Relaxed point defects in GePSe3 (P21/c)

Each is one defect in a periodic cell, named by the atoms that it adds and removes. Nearby atoms may have rearranged, and its site needn't be the most stable one. Unless it was free, the lattice is the bulk crystal's, which may come from another functional.

One interstitial H atom (Ge12HP12Se36, charge +1), relaxed in r2SCAN+rVV10:
61
Lattice="6.8724 -7.5406 0.0374 6.6805 0 -9.6087 7.0642 7.5406 9.6836" pbc="T T T"
Se 11.411 -5.369 -9.071
Ge 13.405 -6.605 -7.821
Se 9.443 -0.167 -7.346
Ge 10.391 -2.677 -6.609
P 9.751 0.803 -5.417
Se 5.549 -1.603 -5.285
Se 12.408 -1.532 -5.28
Se 11.389 -5.207 -5.25
Se 9.115 -2.335 -4.326
Se 15.942 -2.318 -4.258
Se 8.038 1.581 -4.304
P 3.82 -0.832 -4.204
P 10.709 -0.758 -4.142
Ge 10.098 -4.575 -3.11
Ge 10.065 2.757 -2.991
Se 6.06 -3.621 -2.549
Se 12.942 -3.532 -2.531
Se 12.946 3.938 -2.503
Se 4.172 0.031 -2.201
Se 11.011 0.188 -2.214
Ge 6.529 -1.004 -1.948
Ge 13.879 -0.949 -1.721
P 6.418 -4.592 -0.606
P 6.401 3.028 -0.64
P 13.286 2.988 -0.561
Se 7.998 -6.133 -0.467
Se 15.902 -2.141 -0.451
Se 7.98 1.485 -0.54
Se 14.887 1.459 -0.403
Se 9.204 -2.328 -0.328
H 10.023 -3.537 0.066
Se 5.869 -1.428 0.547
Se 4.732 2.201 0.501
Se 12.601 6.094 0.549
Se 12.633 -1.394 0.554
Se 11.602 2.184 0.574
P 7.346 -3.055 0.71
P 14.214 -2.942 0.671
P 14.205 4.56 0.724
Ge 6.936 1.112 1.826
Ge 13.646 1.051 1.879
Se 9.601 -0.101 2.299
Se 16.519 -0.135 2.368
Se 7.669 -3.985 2.638
Se 7.696 3.646 2.586
Se 14.552 3.615 2.658
Ge 10.546 -2.779 3.139
Ge 10.515 4.762 3.082
P 9.923 0.824 4.236
P 16.85 0.805 4.297
Se 4.657 2.36 4.348
Se 12.56 -1.561 4.382
Se 11.518 2.362 4.403
Se 9.266 5.204 5.344
Se 8.211 1.604 5.356
Se 15.148 1.593 5.42
P 10.849 -0.77 5.497
Ge 10.242 2.734 6.67
Se 11.184 0.172 7.427
Ge 7.156 6.47 7.867
Se 9.206 5.357 9.189

One interstitial H atom (Ge12HP12Se36, charge -1), loosely relaxed in r2SCAN+rVV10:
61
Lattice="6.8724 -7.5406 0.0374 6.6805 0 -9.6087 7.0642 7.5406 9.6836" pbc="T T T"
Se 11.438 -5.294 -9.026
Ge 13.428 -6.429 -7.706
Se 9.471 -0.151 -7.342
Ge 10.326 -2.772 -6.581
P 9.79 0.776 -5.41
Se 12.405 -1.664 -5.283
Se 5.485 -1.579 -5.297
Se 11.308 -5.208 -5.237
Se 9.084 -2.326 -4.307
Se 16.031 -2.316 -4.253
P 3.78 -0.8 -4.182
P 10.714 -0.823 -4.169
Se 8.098 1.511 -4.248
Ge 10.017 -4.85 -2.974
Ge 10.191 2.663 -2.969
Se 6.144 -3.669 -2.497
Se 13 -3.614 -2.511
Se 12.979 3.9 -2.54
Se 4.077 0.171 -2.265
Se 11.077 0.115 -2.238
Ge 7.019 -1.207 -1.861
Ge 13.922 -1.1 -1.72
P 6.449 2.966 -0.611
P 13.304 2.963 -0.609
Se 9.015 -2.142 -0.487
Se 7.943 1.355 -0.454
Se 8.001 -6.086 -0.383
P 6.504 -4.413 -0.444
Se 15.928 -2.246 -0.399
Se 14.889 1.422 -0.405
Se 5.545 -1.462 0.326
Se 12.657 -1.472 0.544
Se 4.68 2.213 0.462
Se 11.608 2.156 0.528
Se 12.6 6.073 0.552
P 14.183 4.544 0.695
P 14.236 -3.028 0.753
P 7.418 -2.641 1.009
Ge 6.444 0.716 1.601
Ge 13.607 1.011 1.835
H 7.777 -1.589 1.872
Se 16.47 -0.171 2.339
Se 9.847 -0.08 2.316
Se 7.676 3.58 2.634
Se 14.52 3.592 2.634
Se 7.696 -4.092 2.701
Ge 10.657 -2.703 3.132
Ge 10.468 4.795 3.097
P 10.047 0.812 4.266
P 16.793 0.778 4.268
Se 12.657 -1.586 4.445
Se 4.706 2.317 4.365
Se 11.585 2.397 4.461
Se 8.296 1.549 5.365
Se 15.081 1.575 5.395
Se 9.25 5.199 5.357
P 10.937 -0.774 5.554
Ge 10.278 2.748 6.69
Se 11.236 0.186 7.487
Ge 7.207 6.666 7.99
Se 9.199 5.365 9.199

One interstitial H atom (Ge12HP12Se36, charge -3), relaxed in r2SCAN+rVV10:
61
Lattice="6.8724 -7.5406 0.0374 6.6805 0 -9.6087 7.0642 7.5406 9.6836" pbc="T T T"
Se 11.347 -5.217 -9.235
Ge 13.267 -6.857 -7.974
Se 8.525 -0.965 -7.621
Ge 10.004 -2.892 -6.588
P 9.651 0.919 -5.617
Se 5.64 -1.537 -5.367
Se 11.387 -5.157 -5.265
Se 12.493 -1.408 -5.112
Se 15.954 -2.232 -4.283
P 10.63 -0.643 -4.28
Se 9.124 -2.308 -4.222
P 3.957 -0.78 -4.213
Se 7.976 1.492 -4.217
Ge 10.18 -4.787 -2.992
Se 6.254 -3.568 -2.561
Se 12.93 -3.533 -2.477
Ge 9.555 2.463 -2.529
Se 12.848 3.876 -2.422
Se 4.296 0.18 -2.298
Se 10.905 0.208 -2.245
Ge 13.798 -0.997 -1.758
Ge 7.159 -1.018 -1.7
P 6.48 -4.531 -0.602
P 6.466 2.989 -0.564
Se 15.866 -2.099 -0.489
Se 8.128 1.525 -0.543
Se 7.98 -6.136 -0.443
Se 9.105 -2.221 -0.391
Se 14.882 1.445 -0.444
P 13.408 3.122 -0.415
Se 4.735 2.204 0.449
Se 12.624 6.098 0.381
Se 5.844 -1.411 0.505
Se 12.599 -1.409 0.532
P 7.38 -2.98 0.735
P 14.234 -2.922 0.728
Se 11.712 2.242 0.693
P 14.539 4.85 0.834
Ge 13.721 0.939 1.832
Se 16.621 -0.121 2.321
Se 9.622 -0.032 2.301
H 4.453 0.199 2.442
Ge 5.93 0.837 2.571
Se 14.738 3.413 2.64
Se 7.796 3.8 2.62
Se 7.715 -3.893 2.666
Ge 10.569 4.799 3.018
Ge 10.426 -2.678 3.075
P 10.007 0.887 4.204
P 16.921 0.79 4.273
Se 4.627 2.432 4.273
Se 12.592 -1.539 4.373
Se 11.635 2.394 4.363
Se 9.413 5.222 5.309
Se 15.199 1.496 5.412
Se 8.339 1.726 5.379
P 10.882 -0.731 5.47
Ge 10.404 2.766 6.691
Se 11.218 0.194 7.407
Ge 7.233 6.202 7.606
Se 9.273 5.086 8.707

One interstitial H atom (Ge12HP12Se36, charge -2, atomic moments summing to 0.6 μB), loosely relaxed in r2SCAN+rVV10:
61
Lattice="6.8724 -7.5406 0.0374 6.6805 0 -9.6087 7.0642 7.5406 9.6836" pbc="T T T"
Se 11.343 -5.241 -9.141
Ge 13.312 -6.385 -7.769
Se 8.605 -0.608 -6.95
Ge 10.23 -2.701 -6.569
P 9.513 0.791 -5.458
Se 12.269 -1.356 -5.411
Se 5.487 -1.529 -5.271
Se 11.423 -5.231 -5.237
Se 16.066 -2.367 -4.43
Se 9.167 -2.462 -4.181
P 10.577 -0.697 -4.178
Se 7.982 1.712 -4.164
P 3.797 -0.778 -4.081
Ge 10.409 -4.511 -2.973
Ge 10.001 2.898 -2.988
Se 13.016 -3.363 -2.746
Se 6.091 -3.566 -2.551
Se 12.989 4.017 -2.482
Se 10.919 0.195 -2.235
Se 4.147 0.068 -2.131
Ge 13.834 -0.843 -1.826
Ge 6.971 -0.876 -1.664
P 13.013 -4.426 -0.763
P 6.409 -4.531 -0.638
P 13.279 3.026 -0.562
Se 9.036 -2.166 -0.451
Se 15.812 -2.059 -0.494
Se 7.811 1.592 -0.501
Se 7.954 -6.108 -0.414
Se 14.86 1.481 -0.407
Se 12.526 -1.308 0.39
P 14.052 -2.922 0.497
Se 11.571 2.191 0.547
Se 5.803 -1.429 0.577
Se 12.583 6.101 0.575
P 7.362 -3.002 0.673
P 14.182 4.569 0.736
Se 4.439 1.646 1.029
Ge 13.535 0.991 1.821
Ge 6.769 1.113 1.832
H 4.045 0.609 2.037
Se 9.773 -0.012 2.227
Se 16.494 -0.111 2.45
Se 7.44 3.747 2.466
Se 7.688 -3.973 2.606
Se 14.514 3.565 2.656
Ge 10.552 4.921 3.125
Ge 11.239 -3.148 3.214
P 10.037 0.832 4.157
P 16.823 0.842 4.397
Se 12.766 -1.467 4.514
Se 11.618 2.365 4.461
Se 4.869 2.411 4.655
Se 8.312 1.61 5.286
Se 9.29 5.204 5.392
P 10.896 -0.785 5.451
Se 15.155 1.691 5.483
Ge 10.321 2.69 6.67
Se 11.144 0.127 7.428
Ge 7.165 6.527 7.911
Se 9.19 5.364 9.201

One interstitial H atom (Ge12HP12Se36, atomic moments summing to 0.6 μB), loosely relaxed in r2SCAN+rVV10:
61
Lattice="6.8724 -7.5406 0.0374 6.6805 0 -9.6087 7.0642 7.5406 9.6836" pbc="T T T"
Se 11.427 -5.306 -9.021
Ge 13.412 -6.502 -7.734
Se 9.423 -0.169 -7.338
Ge 10.391 -2.744 -6.596
P 9.745 0.783 -5.413
Se 5.529 -1.589 -5.287
Se 12.418 -1.568 -5.291
Se 11.376 -5.181 -5.24
Se 9.116 -2.343 -4.323
Se 15.931 -2.344 -4.27
P 3.817 -0.804 -4.192
P 10.725 -0.773 -4.16
Se 8.057 1.525 -4.244
Ge 10.081 -4.542 -3.04
Ge 10.108 2.721 -2.984
Se 6.023 -3.605 -2.482
Se 12.948 -3.544 -2.508
Se 12.97 3.932 -2.532
Se 4.185 0.078 -2.217
Se 11.067 0.2 -2.247
Ge 6.567 -1.026 -1.871
Ge 13.902 -0.988 -1.713
Se 9.327 -2.294 -0.693
P 6.41 3.018 -0.611
P 13.3 2.983 -0.595
P 6.452 -4.468 -0.495
Se 7.963 1.444 -0.529
Se 7.971 -6.09 -0.418
Se 15.919 -2.178 -0.445
Se 14.909 1.462 -0.415
H 10.019 -3.359 0.122
Se 5.777 -1.399 0.539
Se 4.74 2.19 0.527
Se 11.613 2.172 0.535
Se 12.582 6.076 0.532
Se 12.664 -1.402 0.563
P 14.236 -2.961 0.706
P 14.189 4.568 0.698
P 7.458 -2.917 0.799
Ge 6.843 0.967 1.771
Ge 13.657 1.045 1.859
Se 9.591 -0.158 2.251
Se 16.508 -0.1 2.377
Se 7.71 3.614 2.596
Se 14.536 3.624 2.638
Se 7.638 -4.087 2.718
Ge 10.491 -2.858 3.124
Ge 10.481 4.809 3.08
P 9.905 0.78 4.185
P 16.833 0.835 4.317
Se 4.651 2.349 4.337
Se 12.548 -1.604 4.352
Se 11.493 2.336 4.35
Se 8.203 1.558 5.318
Se 9.264 5.227 5.344
Se 15.124 1.615 5.431
P 10.842 -0.801 5.458
Ge 10.248 2.697 6.627
Se 11.17 0.154 7.389
Ge 7.151 6.55 7.904
Se 9.195 5.391 9.186
